Relaxed surfaces of Hf6C4Cl3Pt (C2/m)

Miller indices refer to the conventional cell with roughly a = 11.5 Å, b = 6.6 Å, c = 11.7 Å, beta = 99.4°. A slab's termination, or an adsorbate's site, needn't be the most stable one. Unless it was free, the lattice is the bulk crystal's, which may come from another functional.

A (001) slab with H added as an adsorbate (C8Cl6HHf12Pt2), relaxed in r2SCAN with the first 16 atoms held:
29
Lattice="-3.3656 5.8311 0 -6.7341 0 0 0 0 23.8914" pbc="T T F"
Pt -4.543 5.152 6.336
Cl -6.217 2.231 6.4
Cl -2.87 2.23 6.4
Cl -7.91 5.163 6.4
Hf -1.176 1.218 8.166
Hf -4.543 1.264 8.213
Hf -6.186 4.203 8.166
Hf -2.899 4.203 8.166
C -6.217 0.299 9.322
C -2.871 0.299 9.322
C -7.91 3.208 9.289
C -4.543 3.196 9.322
Hf -6.227 2.236 10.696
Hf -2.86 2.236 10.696
Hf -7.91 5.152 10.696
Hf -4.543 5.152 10.696
C -4.552 1.279 12.093
C -1.174 1.271 12.053
C -6.229 4.158 12.07
C -2.855 4.176 12.086
Hf -2.87 0.273 13.139
Hf -6.257 0.275 13.204
Hf -7.907 3.198 13.174
Hf -4.545 3.252 13.209
Cl -6.132 2.266 14.985
Cl -7.893 5.109 14.974
Cl -2.607 1.964 15.113
H -3.888 4.097 15.239
Pt -4.624 5.47 15.193

A (001) slab with H added as an adsorbate (C8Cl6HHf12Pt2), relaxed in r2SCAN with the first 16 atoms held:
29
Lattice="-3.3656 5.8311 0 -6.7341 0 0 0 0 23.8914" pbc="T T F"
Pt -4.543 5.152 6.336
Cl -6.217 2.231 6.4
Cl -2.87 2.23 6.4
Cl -7.91 5.163 6.4
Hf -1.176 1.218 8.166
Hf -4.543 1.264 8.213
Hf -6.186 4.203 8.166
Hf -2.899 4.203 8.166
C -6.217 0.299 9.322
C -2.871 0.299 9.322
C -7.91 3.208 9.289
C -4.543 3.196 9.322
Hf -6.227 2.236 10.696
Hf -2.86 2.236 10.696
Hf -7.91 5.152 10.696
Hf -4.543 5.152 10.696
C -4.544 1.264 12.094
C -1.176 1.285 12.057
C -6.244 4.17 12.057
C -2.842 4.17 12.057
Hf -7.91 3.208 13.181
Hf -6.295 0.254 13.256
Hf -2.793 0.253 13.257
Hf -4.543 3.286 13.257
Cl -6.24 2.242 14.973
Cl -2.847 2.243 14.973
Cl -7.911 5.138 14.973
Pt -4.545 5.151 15.122
H -4.558 5.143 16.774

A (001) slab with OH added as an adsorbate (C8Cl6HHf12OPt2), relaxed in r2SCAN with the first 16 atoms held:
30
Lattice="-3.3656 5.8311 0 -6.7341 0 0 0 0 23.8914" pbc="T T F"
Pt -4.543 5.152 6.336
Cl -6.217 2.231 6.4
Cl -2.87 2.23 6.4
Cl -7.91 5.163 6.4
Hf -1.176 1.218 8.166
Hf -4.543 1.264 8.213
Hf -6.186 4.203 8.166
Hf -2.899 4.203 8.166
C -6.217 0.299 9.322
C -2.871 0.299 9.322
C -7.91 3.208 9.289
C -4.543 3.196 9.322
Hf -6.227 2.236 10.696
Hf -2.86 2.236 10.696
Hf -7.91 5.152 10.696
Hf -4.543 5.152 10.696
C -4.535 1.264 12.077
C -1.177 1.279 12.05
C -6.241 4.174 12.054
C -2.845 4.17 12.074
Hf -7.881 3.191 13.198
Hf -6.273 0.304 13.252
Hf -2.798 0.258 13.258
Hf -4.585 3.28 13.3
O -6.233 2.25 14.402
Cl -2.883 2.271 14.982
Cl -7.873 5.127 14.975
Pt -4.484 5.296 15.096
H -6.378 2.026 15.362
Cl -7.068 0.783 16.945
